Relaxed structures: Fm-3m NdS(100) on I-42m Cu2CdSnS4(001)

2 cells of NdS(100) on 1 of Cu2CdSnS4(001), with [010] along [100]; the film is strained by −3.1% and −3.1% in the plane and +0.5% along its normal. The learned potential PET-MAD placed the film on the substrate, for up to three pairs of terminations. DFT then relaxed up to 6 Å on each side of the interface, with the rest of the substrate held and the rest of the film rigid, and the same atoms of each slab alone.

The interface (5 Cd, 10 Cu, 10 Nd, 30 S and 5 Sn atoms), relaxed in r2SCAN+rVV10:
60
Lattice="5.559 0 0 0 5.559 0 0 0 53.76" pbc="T T F"
S 4.006 1.345 6.937
Cu 0.001 2.786 6.857
S 1.565 4.215 6.936
Cd 0.002 0 8.442
Sn 2.784 2.78 8.471
S 1.438 1.434 9.999
S 4.131 4.121 9.998
Cu 0.003 2.775 11.173
Cu 2.784 5.553 11.17
S 4.217 1.342 12.37
S 1.342 4.217 12.37
Sn 0 0 13.89
Cd 2.78 2.78 13.89
S 1.342 1.342 15.41
S 4.217 4.217 15.41
Cu 2.78 0 16.604
Cu 0 2.78 16.604
S 4.122 1.437 17.799
S 1.437 4.122 17.799
Cd 0 0 19.319
Sn 2.78 2.78 19.319
S 1.437 1.437 20.838
S 4.122 4.122 20.838
Cu 2.78 0 22.033
Cu 0 2.78 22.033
S 4.217 1.342 23.227
S 1.342 4.217 23.227
Sn 0 0 24.747
Cd 2.78 2.78 24.747
S 1.342 1.342 26.267
S 4.217 4.217 26.267
Cu 2.857 0.093 27.434
Cu 5.542 2.771 27.517
S 1.479 4.18 28.537
S 4.132 1.415 28.774
Cd 5.381 5.223 30.13
Sn 2.418 2.607 30.218
Cu 0.481 1.742 31.824
S 4.528 3.303 31.919
S 1.78 0.003 32.087
Nd 3.114 1.763 33.986
Nd 0.328 4.562 34.215
S 0.334 1.792 34.885
S 3.114 4.548 34.919
S 3.101 1.787 37.635
S 0.321 4.571 37.611
Nd 0.322 1.793 37.739
Nd 3.101 4.567 37.738
S 0.322 1.786 40.609
Nd 3.101 1.786 40.609
Nd 0.322 4.566 40.609
S 3.101 4.566 40.609
Nd 0.322 1.792 43.586
S 3.1 1.793 43.565
S 0.32 4.572 43.565
Nd 3.101 4.571 43.586
Nd 3.101 1.795 46.42
Nd 0.321 4.574 46.42
S 0.321 1.795 46.739
S 3.101 4.575 46.739

The strained slab of Fm-3m NdS(100) alone (10 Nd and 10 S atoms), relaxed in r2SCAN+rVV10:
20
Lattice="5.559 0 0 0 5.559 0 0 0 25.6" pbc="T T F"
S 0.291 1.786 6.818
S 3.07 4.566 6.818
Nd 3.07 1.787 7.212
Nd 0.291 4.566 7.212
Nd 0.291 1.785 9.831
Nd 3.071 4.564 9.831
S 3.071 1.785 9.992
S 0.291 4.564 9.992
S 0.292 1.782 12.805
Nd 3.071 1.782 12.805
Nd 0.292 4.562 12.805
S 3.071 4.562 12.805
Nd 0.292 1.788 15.783
S 3.07 1.788 15.761
S 0.29 4.568 15.761
Nd 3.071 4.567 15.783
Nd 3.071 1.791 18.617
Nd 0.291 4.57 18.617
S 0.291 1.791 18.935
S 3.071 4.57 18.935
